Relaxed structures from a DFT study of W on Mo's site beside O on S's site in free-standing monolayer 2H-MoS2

They can include metastable forms and reference structures, such as a clean host or a free molecule. Learned potentials proposed many of the starting structures, and made any amorphous part.

A slab (Mo35OS71W, charge +2, net moment 2 μB), relaxed in r2SCAN+rVV10:
108
Lattice="19.0338 0 0 -9.5169 16.4837 0 0 0 19" pbc="T T F"
S -0.001 1.827 7.834
S 3.177 1.849 7.992
S 6.347 1.835 8.037
S 9.513 1.834 8.045
S 12.688 1.839 8.033
S 15.859 1.846 7.986
S -1.596 4.574 7.993
S 1.599 4.569 7.995
S 4.762 4.583 8.034
S 11.102 4.58 8.048
S 14.266 4.584 8.03
S -3.172 7.322 8.036
S -0.002 7.328 8.02
S 3.175 7.324 8.039
S 12.687 7.33 8.049
S -4.764 10.07 8.046
S -1.588 10.076 8.04
S 1.59 10.07 8.039
S 4.758 10.069 8.047
S 7.931 10.072 8.049
S 11.105 10.068 8.05
S -6.348 12.821 8.036
S -3.171 12.817 8.04
S -0.003 12.818 8.04
S 3.173 12.821 8.037
S 6.351 12.817 8.034
S 9.515 12.808 8.031
S -7.941 15.562 7.992
S -4.757 15.565 8.018
S -1.585 15.572 8.038
S 1.586 15.567 8.036
S 4.753 15.566 8.016
S 7.945 15.565 7.989
S 7.932 4.584 8.05
S 6.349 7.324 8.051
S 9.514 7.325 8.055
Mo 3.159 0.018 9.548
Mo 15.875 0.015 9.545
W 0.001 0.077 9.494
Mo -1.527 2.708 9.491
Mo 1.523 2.704 9.496
Mo 6.334 0 9.587
Mo 9.52 -0.001 9.596
Mo 12.696 0.005 9.583
Mo 4.744 2.748 9.58
Mo 11.106 2.746 9.599
Mo 14.294 2.748 9.574
Mo 7.926 2.751 9.601
Mo 0.003 5.472 9.551
Mo 3.162 5.48 9.581
Mo 6.338 5.49 9.604
Mo 9.519 5.492 9.609
Mo 12.692 5.495 9.6
Mo 15.868 5.477 9.578
Mo -4.753 8.236 9.601
Mo -1.584 8.235 9.588
Mo 1.58 8.231 9.589
Mo 4.759 8.235 9.603
Mo 7.929 8.244 9.61
Mo 11.102 8.24 9.609
Mo -6.347 10.996 9.601
Mo -3.176 10.986 9.598
Mo 0.003 10.985 9.595
Mo 3.172 10.991 9.597
Mo 6.345 10.993 9.6
Mo 9.519 10.991 9.601
Mo -4.763 13.743 9.587
Mo -1.588 13.741 9.594
Mo 1.586 13.736 9.593
Mo 4.768 13.742 9.584
Mo 11.091 13.746 9.578
Mo 7.941 13.75 9.576
O -0.005 1.803 10.557
S 3.1 1.84 11.099
S 6.325 1.829 11.144
S 12.712 1.833 11.141
S 15.934 1.837 11.095
S -1.553 4.508 11.096
S 1.552 4.504 11.099
S 4.738 4.567 11.146
S 14.291 4.567 11.141
S -3.158 7.303 11.144
S -0.003 7.293 11.131
S 3.16 7.308 11.146
S -1.585 10.067 11.149
S 1.587 10.063 11.149
S -6.357 12.844 11.144
S -3.177 12.825 11.148
S -0.002 12.82 11.149
S 3.18 12.83 11.146
S 6.359 12.841 11.142
S 9.514 12.838 11.143
S -7.975 15.634 11.095
S -4.788 15.583 11.129
S -1.593 15.574 11.148
S 1.597 15.569 11.146
S 4.784 15.585 11.124
S 7.975 15.639 11.094
S 9.515 1.828 11.154
S 7.926 4.578 11.162
S 11.112 4.573 11.16
S 6.341 7.321 11.163
S 9.515 7.325 11.166
S 12.696 7.325 11.16
S -4.76 10.072 11.156
S 4.754 10.074 11.155
S 7.93 10.083 11.161
S 11.106 10.078 11.161

A slab (Mo35OS71W, charge +1, net moment 1 μB), relaxed in r2SCAN+rVV10:
108
Lattice="19.0338 0 0 -9.5169 16.4837 0 0 0 19" pbc="T T F"
S 0.001 1.828 7.835
S 3.178 1.847 7.992
S 6.346 1.837 8.037
S 9.517 1.835 8.046
S 12.688 1.837 8.035
S 15.857 1.847 7.989
S -1.596 4.571 7.994
S 1.598 4.571 7.995
S 4.766 4.585 8.034
S 14.268 4.585 8.032
S -3.175 7.324 8.038
S 0.001 7.33 8.021
S 3.176 7.323 8.039
S -4.761 10.072 8.048
S -1.587 10.074 8.041
S 1.588 10.073 8.041
S 4.762 10.071 8.048
S -6.349 12.819 8.038
S -3.173 12.819 8.041
S 0 12.82 8.041
S 3.173 12.819 8.039
S 6.35 12.818 8.037
S 9.518 12.809 8.033
S -7.943 15.563 7.992
S -4.754 15.567 8.019
S -1.584 15.569 8.039
S 1.584 15.569 8.038
S 4.755 15.566 8.017
S 7.945 15.563 7.991
S 7.933 4.582 8.051
S 11.101 4.582 8.05
S 6.348 7.327 8.052
S 9.517 7.326 8.057
S 12.687 7.328 8.051
S 7.931 10.069 8.051
S 11.103 10.07 8.051
Mo 3.159 0.015 9.547
Mo 15.875 0.015 9.545
W 0.001 0.078 9.495
Mo -1.525 2.707 9.493
Mo 1.526 2.707 9.494
Mo 0 5.473 9.55
Mo 6.337 0.003 9.586
Mo 9.517 0.001 9.596
Mo 12.698 0.003 9.584
Mo 4.743 2.75 9.578
Mo 7.927 2.748 9.601
Mo 11.108 2.748 9.599
Mo 14.292 2.75 9.575
Mo -3.163 5.477 9.577
Mo 3.163 5.477 9.579
Mo 6.342 5.493 9.603
Mo 9.517 5.494 9.609
Mo 12.693 5.493 9.601
Mo -4.755 8.237 9.601
Mo -1.583 8.233 9.587
Mo 1.584 8.233 9.588
Mo 4.756 8.237 9.602
Mo 7.93 8.242 9.61
Mo 11.105 8.242 9.61
Mo -6.347 10.994 9.601
Mo -3.173 10.988 9.597
Mo 0.001 10.987 9.595
Mo 3.174 10.989 9.597
Mo 6.347 10.994 9.601
Mo 9.517 10.992 9.602
Mo -4.765 13.744 9.586
Mo -1.588 13.738 9.594
Mo 1.588 13.738 9.593
Mo 4.766 13.744 9.584
Mo 7.942 13.749 9.576
Mo 11.092 13.748 9.577
O 0 1.805 10.556
S 3.102 1.838 11.096
S 6.323 1.831 11.142
S 12.712 1.831 11.139
S 15.932 1.838 11.094
S -1.552 4.507 11.095
S 1.552 4.507 11.096
S 4.741 4.569 11.142
S 14.293 4.569 11.14
S -3.159 7.305 11.142
S 0 7.294 11.128
S 3.16 7.305 11.143
S -1.584 10.065 11.147
S 1.585 10.065 11.147
S -6.357 12.842 11.142
S -3.179 12.827 11.146
S 0.001 12.821 11.148
S 3.18 12.827 11.145
S 6.357 12.843 11.141
S 9.517 12.839 11.141
S -7.975 15.637 11.094
S -4.785 15.585 11.126
S -1.593 15.571 11.146
S 1.595 15.571 11.145
S 4.786 15.585 11.124
S 7.975 15.637 11.093
S 9.518 1.83 11.153
S 7.926 4.575 11.16
S 11.11 4.575 11.159
S 6.339 7.323 11.16
S 9.518 7.326 11.165
S 12.696 7.323 11.159
S -4.757 10.074 11.154
S 4.757 10.075 11.154
S 7.93 10.08 11.16
S 11.104 10.08 11.16

A slab (Mo35OS71W), relaxed in r2SCAN+rVV10:
108
Lattice="19.0338 0 0 -9.5169 16.4837 0 0 0 19" pbc="T T F"
S 0.001 1.828 7.835
S 3.177 1.848 7.987
S 6.344 1.837 8.033
S 9.516 1.836 8.043
S 12.689 1.837 8.029
S 15.858 1.848 7.982
S -1.596 4.57 7.988
S 1.597 4.57 7.99
S 4.765 4.584 8.03
S 7.932 4.582 8.049
S 11.101 4.582 8.047
S 14.269 4.585 8.026
S -3.175 7.322 8.034
S 0 7.327 8.018
S 3.176 7.321 8.036
S 6.346 7.326 8.049
S 12.687 7.327 8.048
S -4.762 10.071 8.045
S -1.588 10.072 8.038
S 1.588 10.071 8.038
S 4.762 10.07 8.045
S 7.931 10.069 8.048
S 11.103 10.07 8.048
S -6.351 12.82 8.032
S -3.175 12.819 8.038
S 0 12.82 8.038
S 3.174 12.818 8.035
S 6.352 12.819 8.03
S 9.518 12.809 8.026
S -7.944 15.563 7.986
S -4.756 15.567 8.015
S -1.586 15.57 8.036
S 1.585 15.57 8.034
S 4.757 15.567 8.01
S 7.947 15.564 7.984
S 9.516 7.326 8.054
Mo 3.157 0.016 9.544
Mo 15.877 0.017 9.54
W 0.001 0.077 9.491
Mo -1.526 2.706 9.49
Mo 1.527 2.706 9.492
Mo 0 5.47 9.548
Mo 6.335 0.003 9.584
Mo 9.517 0.002 9.593
Mo 12.699 0.003 9.579
Mo 7.926 2.747 9.599
Mo 11.109 2.747 9.596
Mo 4.741 2.75 9.576
Mo 14.293 2.75 9.571
Mo -3.163 5.475 9.575
Mo 3.163 5.475 9.578
Mo 6.341 5.493 9.601
Mo 9.517 5.494 9.608
Mo 12.693 5.493 9.598
Mo -4.755 8.236 9.599
Mo -1.584 8.231 9.586
Mo 1.584 8.231 9.586
Mo 4.755 8.236 9.601
Mo 7.93 8.242 9.608
Mo 11.104 8.242 9.608
Mo -6.347 10.995 9.599
Mo -3.174 10.988 9.596
Mo 0 10.986 9.593
Mo 3.174 10.988 9.595
Mo 6.347 10.995 9.598
Mo 9.517 10.992 9.599
Mo -4.768 13.744 9.584
Mo -1.589 13.738 9.592
Mo 1.589 13.738 9.59
Mo 4.768 13.744 9.58
Mo 7.945 13.749 9.572
Mo 11.089 13.749 9.574
O 0 1.805 10.564
S 3.1 1.837 11.097
S 6.321 1.831 11.142
S 12.714 1.831 11.138
S 15.933 1.838 11.094
S -1.552 4.504 11.097
S 1.55 4.504 11.098
S 4.74 4.568 11.144
S 14.294 4.567 11.14
S -3.16 7.302 11.142
S 0 7.291 11.128
S 3.159 7.303 11.144
S -1.585 10.063 11.146
S 1.585 10.064 11.146
S -6.359 12.844 11.142
S -3.181 12.827 11.145
S 0.001 12.821 11.146
S 3.182 12.829 11.142
S 6.359 12.845 11.14
S 9.516 12.84 11.141
S -7.977 15.637 11.095
S -4.789 15.586 11.125
S -1.595 15.572 11.144
S 1.597 15.572 11.142
S 4.789 15.587 11.121
S 7.977 15.638 11.093
S 9.518 1.83 11.151
S 7.925 4.575 11.159
S 11.11 4.574 11.157
S 6.338 7.323 11.161
S 9.517 7.326 11.165
S 12.696 7.322 11.159
S -4.758 10.074 11.153
S 4.758 10.075 11.153
S 7.93 10.081 11.159
S 11.104 10.081 11.159

A slab (Mo35OS71W), relaxed in HSE06:
108
Lattice="18.902 0 0 -9.451 16.3696 0 0 0 19" pbc="T T F"
S 0.001 1.82 7.846
S 3.156 1.835 7.993
S 6.302 1.824 8.038
S 12.601 1.825 8.039
S 15.747 1.835 7.992
S -1.586 4.539 7.997
S 1.586 4.54 7.997
S 4.732 4.553 8.034
S 14.169 4.553 8.034
S -3.153 7.272 8.041
S 0 7.279 8.024
S 3.153 7.272 8.04
S -1.577 10.003 8.045
S 1.577 10.004 8.045
S -6.306 12.73 8.039
S -3.152 12.73 8.044
S 0 12.732 8.046
S 3.152 12.731 8.045
S 6.306 12.73 8.039
S 9.451 12.72 8.035
S -7.886 15.454 7.991
S -4.721 15.459 8.02
S -1.574 15.462 8.043
S 1.574 15.462 8.044
S 4.722 15.46 8.022
S 7.887 15.454 7.992
S 9.451 1.823 8.05
S 7.878 4.55 8.054
S 11.024 4.551 8.054
S 6.302 7.277 8.054
S 9.451 7.276 8.06
S 12.599 7.277 8.054
S -4.728 10.002 8.052
S 4.728 10.002 8.052
S 7.876 10.001 8.055
S 11.026 10.001 8.055
Mo 3.138 0.015 9.543
Mo 15.764 0.017 9.544
W 0 0.075 9.493
Mo -1.518 2.691 9.492
Mo 1.518 2.69 9.491
Mo 0 5.435 9.547
Mo 6.292 0.003 9.581
Mo 9.451 0.002 9.593
Mo 12.611 0.004 9.582
Mo 4.71 2.732 9.572
Mo 7.871 2.729 9.596
Mo 11.031 2.729 9.596
Mo 14.193 2.733 9.573
Mo 3.142 5.439 9.574
Mo 15.76 5.439 9.574
Mo 6.297 5.455 9.597
Mo 9.451 5.457 9.605
Mo 12.605 5.456 9.597
Mo -4.722 8.18 9.597
Mo -1.573 8.175 9.584
Mo 1.573 8.175 9.584
Mo 4.722 8.18 9.597
Mo 7.874 8.185 9.606
Mo 11.027 8.186 9.606
Mo -6.303 10.919 9.597
Mo -3.152 10.912 9.594
Mo 0 10.91 9.592
Mo 3.152 10.913 9.594
Mo 6.303 10.919 9.597
Mo 9.451 10.916 9.597
Mo -4.734 13.649 9.582
Mo -1.578 13.643 9.591
Mo 1.578 13.643 9.592
Mo 4.735 13.649 9.582
Mo 7.889 13.652 9.573
Mo 11.013 13.652 9.573
O 0 1.798 10.556
S 3.082 1.826 11.086
S 6.278 1.82 11.131
S 9.451 1.819 11.142
S 12.625 1.821 11.131
S 15.82 1.826 11.088
S -1.542 4.478 11.088
S 1.542 4.477 11.086
S 4.707 4.537 11.13
S 7.869 4.544 11.148
S 11.032 4.544 11.148
S 14.194 4.537 11.131
S 0 7.242 11.118
S -3.138 7.253 11.132
S 3.138 7.253 11.133
S 6.293 7.272 11.149
S 12.608 7.272 11.149
S -4.725 10.004 11.143
S -1.574 9.994 11.136
S 1.574 9.994 11.137
S 4.725 10.004 11.144
S 7.875 10.011 11.148
S 11.027 10.011 11.149
S -3.159 12.739 11.135
S 0 12.733 11.138
S 3.16 12.739 11.135
S -6.315 12.754 11.132
S 6.315 12.754 11.132
S 9.451 12.751 11.131
S -7.916 15.525 11.088
S -4.753 15.478 11.116
S -1.584 15.465 11.135
S 1.585 15.465 11.135
S 4.755 15.479 11.116
S 7.917 15.525 11.089
S 9.451 7.276 11.154

A slab (Mo35OS71W, charge -1, net moment 1 μB), relaxed in r2SCAN+rVV10:
108
Lattice="19.0338 0 0 -9.5169 16.4837 0 0 0 19" pbc="T T F"
S 0 1.827 7.836
S 3.179 1.847 7.988
S 6.346 1.837 8.035
S 9.518 1.834 8.048
S 12.689 1.837 8.035
S 15.855 1.847 7.989
S -1.596 4.571 7.992
S 1.596 4.571 7.992
S 4.766 4.584 8.031
S 14.268 4.584 8.032
S -3.176 7.322 8.039
S 0 7.327 8.022
S 3.176 7.323 8.038
S -4.761 10.071 8.05
S -1.587 10.073 8.043
S 1.588 10.073 8.043
S 4.762 10.071 8.05
S -6.35 12.82 8.037
S -3.174 12.819 8.042
S 0 12.819 8.043
S 3.175 12.82 8.042
S 6.35 12.82 8.037
S 9.517 12.809 8.033
S -7.945 15.563 7.988
S -4.755 15.566 8.017
S -1.584 15.569 8.04
S 1.585 15.569 8.041
S 4.756 15.566 8.018
S 7.946 15.563 7.989
S 7.934 4.582 8.052
S 11.101 4.582 8.052
S 6.346 7.329 8.052
S 9.517 7.326 8.058
S 12.688 7.328 8.053
S 7.932 10.072 8.053
S 11.102 10.071 8.053
Mo 3.157 0.016 9.544
Mo 15.877 0.016 9.545
W 0.001 0.076 9.491
Mo -1.526 2.706 9.491
Mo 1.527 2.706 9.49
Mo 0 5.47 9.548
Mo 6.336 0.004 9.584
Mo 9.517 0.001 9.596
Mo 12.699 0.004 9.585
Mo 7.926 2.747 9.599
Mo 11.109 2.747 9.6
Mo 4.744 2.75 9.574
Mo 14.291 2.75 9.575
Mo -3.163 5.476 9.578
Mo 3.164 5.476 9.577
Mo 6.341 5.493 9.601
Mo 9.517 5.495 9.609
Mo 12.693 5.493 9.601
Mo -4.755 8.237 9.602
Mo -1.584 8.231 9.587
Mo 1.584 8.232 9.587
Mo 4.755 8.237 9.601
Mo 7.93 8.243 9.61
Mo 11.104 8.243 9.61
Mo -6.347 10.996 9.602
Mo -3.173 10.989 9.598
Mo 0 10.986 9.596
Mo 3.174 10.989 9.598
Mo 6.347 10.996 9.602
Mo 9.517 10.993 9.602
Mo -4.767 13.744 9.585
Mo -1.588 13.737 9.594
Mo 1.589 13.738 9.594
Mo 4.768 13.744 9.586
Mo 7.944 13.75 9.577
Mo 11.091 13.75 9.577
O 0.001 1.804 10.56
S 3.102 1.839 11.093
S 6.32 1.832 11.14
S 12.714 1.832 11.141
S 15.933 1.839 11.094
S -1.55 4.504 11.095
S 1.552 4.504 11.094
S 4.74 4.566 11.139
S 14.294 4.566 11.14
S -3.16 7.303 11.142
S 0 7.289 11.126
S 3.161 7.303 11.142
S -1.584 10.064 11.146
S 1.585 10.064 11.146
S -6.358 12.845 11.142
S -3.182 12.829 11.144
S 0 12.82 11.147
S 3.182 12.828 11.145
S 6.358 12.845 11.142
S 9.517 12.841 11.141
S -7.977 15.64 11.094
S -4.789 15.586 11.123
S -1.595 15.573 11.144
S 1.595 15.573 11.144
S 4.789 15.586 11.124
S 7.979 15.64 11.094
S 9.517 1.829 11.151
S 7.925 4.575 11.157
S 11.109 4.575 11.158
S 6.337 7.323 11.159
S 9.517 7.326 11.164
S 12.697 7.323 11.159
S -4.757 10.074 11.153
S 4.758 10.073 11.153
S 7.931 10.082 11.159
S 11.104 10.082 11.159

A slab (Mo35OS71W, charge -2, net moment 2 μB), relaxed in r2SCAN+rVV10:
108
Lattice="19.0338 0 0 -9.5169 16.4837 0 0 0 19" pbc="T T F"
S 0 1.826 7.834
S 3.179 1.846 7.991
S 6.346 1.836 8.039
S 12.688 1.836 8.04
S 15.855 1.846 7.991
S -1.598 4.571 7.994
S 1.597 4.571 7.994
S 4.766 4.584 8.037
S 14.267 4.584 8.037
S -3.176 7.322 8.043
S 0 7.328 8.026
S 3.176 7.322 8.043
S -1.588 10.073 8.048
S 1.588 10.072 8.047
S -6.351 12.819 8.041
S -3.174 12.819 8.047
S 0 12.82 8.048
S 3.174 12.819 8.047
S 6.351 12.819 8.041
S 9.517 12.809 8.038
S -7.944 15.561 7.99
S -4.755 15.566 8.021
S -1.585 15.568 8.045
S 1.585 15.568 8.045
S 4.755 15.566 8.021
S 7.944 15.561 7.99
S 9.517 1.834 8.053
S 7.933 4.581 8.058
S 11.101 4.581 8.058
S 6.347 7.327 8.059
S 9.517 7.326 8.065
S 12.687 7.327 8.059
S -4.762 10.071 8.055
S 4.762 10.071 8.055
S 7.931 10.07 8.059
S 11.103 10.07 8.059
Mo 3.155 0.014 9.544
Mo 15.878 0.014 9.544
W 0 0.076 9.489
Mo -1.524 2.704 9.488
Mo 1.524 2.705 9.488
Mo 0 5.468 9.548
Mo 6.335 0.003 9.586
Mo 9.517 0 9.599
Mo 12.698 0.003 9.586
Mo 4.744 2.749 9.577
Mo 7.925 2.746 9.603
Mo 11.109 2.746 9.603
Mo 14.29 2.749 9.577
Mo -3.163 5.475 9.579
Mo 3.163 5.475 9.579
Mo 6.34 5.492 9.604
Mo 9.517 5.494 9.613
Mo 12.693 5.492 9.604
Mo -4.754 8.237 9.605
Mo -1.585 8.231 9.589
Mo 1.585 8.231 9.589
Mo 4.754 8.237 9.605
Mo 7.93 8.242 9.614
Mo 11.103 8.242 9.614
Mo -6.348 10.996 9.605
Mo -3.174 10.988 9.601
Mo 0 10.986 9.598
Mo 3.174 10.988 9.601
Mo 6.347 10.996 9.605
Mo 9.517 10.991 9.605
Mo -4.769 13.744 9.587
Mo -1.588 13.737 9.597
Mo 1.588 13.737 9.597
Mo 4.769 13.744 9.587
Mo 7.942 13.752 9.578
Mo 11.092 13.752 9.578
O 0 1.803 10.557
S 3.098 1.838 11.09
S 6.32 1.831 11.14
S 12.714 1.831 11.14
S 15.936 1.838 11.091
S -1.551 4.501 11.092
S 1.551 4.502 11.092
S 4.739 4.566 11.14
S 14.295 4.566 11.14
S -3.159 7.301 11.142
S 0 7.288 11.124
S 3.159 7.301 11.142
S -1.585 10.062 11.146
S 1.585 10.062 11.146
S -6.359 12.845 11.142
S -3.182 12.828 11.145
S 0 12.821 11.148
S 3.182 12.828 11.145
S 6.359 12.845 11.142
S 9.517 12.843 11.14
S -7.979 15.639 11.092
S -4.79 15.587 11.123
S -1.596 15.572 11.144
S 1.596 15.572 11.144
S 4.79 15.587 11.123
S 7.979 15.64 11.092
S 9.517 1.829 11.152
S 7.924 4.574 11.159
S 11.11 4.574 11.159
S 6.337 7.322 11.16
S 9.517 7.326 11.166
S 12.697 7.322 11.16
S -4.758 10.074 11.154
S 4.758 10.074 11.154
S 7.93 10.081 11.16
S 11.104 10.081 11.161

A slab (Mo35OS71W), relaxed in rev-vdW-DF2:
108
Lattice="19.0201 0 0 -9.5101 16.4719 0 0 0 19" pbc="T T F"
S 0.001 1.829 7.827
S 3.176 1.846 7.975
S 6.34 1.836 8.02
S 9.509 1.834 8.029
S 12.679 1.836 8.015
S 15.846 1.846 7.971
S -1.595 4.569 7.976
S 1.597 4.569 7.978
S 4.762 4.581 8.016
S 7.926 4.579 8.033
S 11.092 4.579 8.031
S 14.258 4.582 8.012
S -3.173 7.318 8.019
S 0 7.324 8.004
S 3.173 7.317 8.021
S 6.342 7.322 8.034
S 9.51 7.322 8.038
S 12.678 7.323 8.032
S -4.758 10.065 8.031
S -1.587 10.066 8.025
S 1.587 10.066 8.024
S 4.758 10.064 8.031
S 7.925 10.064 8.033
S 11.095 10.064 8.034
S -6.345 12.811 8.02
S -3.172 12.811 8.025
S -0.001 12.811 8.025
S 3.171 12.81 8.023
S 6.346 12.81 8.017
S 9.511 12.801 8.014
S -7.936 15.551 7.975
S -4.751 15.556 8.003
S -1.585 15.559 8.024
S 1.583 15.558 8.021
S 4.752 15.556 7.999
S 7.938 15.551 7.973
Mo 3.157 0.015 9.545
Mo 15.863 0.016 9.541
W 0.001 0.075 9.494
Mo -1.527 2.707 9.492
Mo 1.528 2.707 9.494
Mo 0 5.469 9.546
Mo 6.331 0.004 9.584
Mo 9.51 0.002 9.592
Mo 12.689 0.004 9.579
Mo 4.739 2.749 9.575
Mo 7.92 2.746 9.596
Mo 11.1 2.746 9.594
Mo 14.281 2.749 9.57
Mo -3.161 5.474 9.573
Mo 3.161 5.474 9.576
Mo 6.336 5.49 9.598
Mo 9.51 5.491 9.604
Mo 12.684 5.49 9.595
Mo -4.752 8.231 9.596
Mo -1.583 8.226 9.583
Mo 1.583 8.226 9.584
Mo 4.752 8.231 9.598
Mo 7.924 8.237 9.605
Mo 11.096 8.237 9.604
Mo -6.343 10.987 9.597
Mo -3.172 10.981 9.594
Mo 0 10.979 9.592
Mo 3.171 10.981 9.593
Mo 6.342 10.987 9.596
Mo 9.51 10.985 9.597
Mo -4.763 13.734 9.584
Mo -1.587 13.728 9.592
Mo 1.587 13.729 9.59
Mo 4.764 13.734 9.58
Mo 7.937 13.739 9.573
Mo 11.083 13.738 9.575
O 0 1.808 10.576
S 3.101 1.838 11.109
S 12.704 1.831 11.149
S 15.918 1.838 11.106
S -1.553 4.506 11.108
S 1.551 4.506 11.109
S 14.282 4.566 11.149
S -0.001 7.287 11.138
S -7.968 15.623 11.109
S -4.784 15.575 11.138
S 4.784 15.576 11.133
S 7.967 15.623 11.106
S 6.318 1.831 11.153
S 9.511 1.83 11.162
S 4.738 4.566 11.153
S 7.92 4.573 11.168
S 11.102 4.572 11.166
S -3.158 7.298 11.152
S 3.158 7.299 11.154
S 6.334 7.318 11.169
S 9.511 7.321 11.173
S 12.686 7.317 11.167
S -4.754 10.066 11.164
S -1.584 10.057 11.157
S 1.584 10.057 11.156
S 4.754 10.068 11.163
S 7.924 10.074 11.168
S 11.096 10.073 11.169
S -6.354 12.833 11.154
S -3.178 12.818 11.157
S 0.001 12.812 11.158
S 3.179 12.819 11.154
S 6.353 12.834 11.151
S 9.509 12.83 11.152
S -1.593 15.562 11.156
S 1.595 15.562 11.154
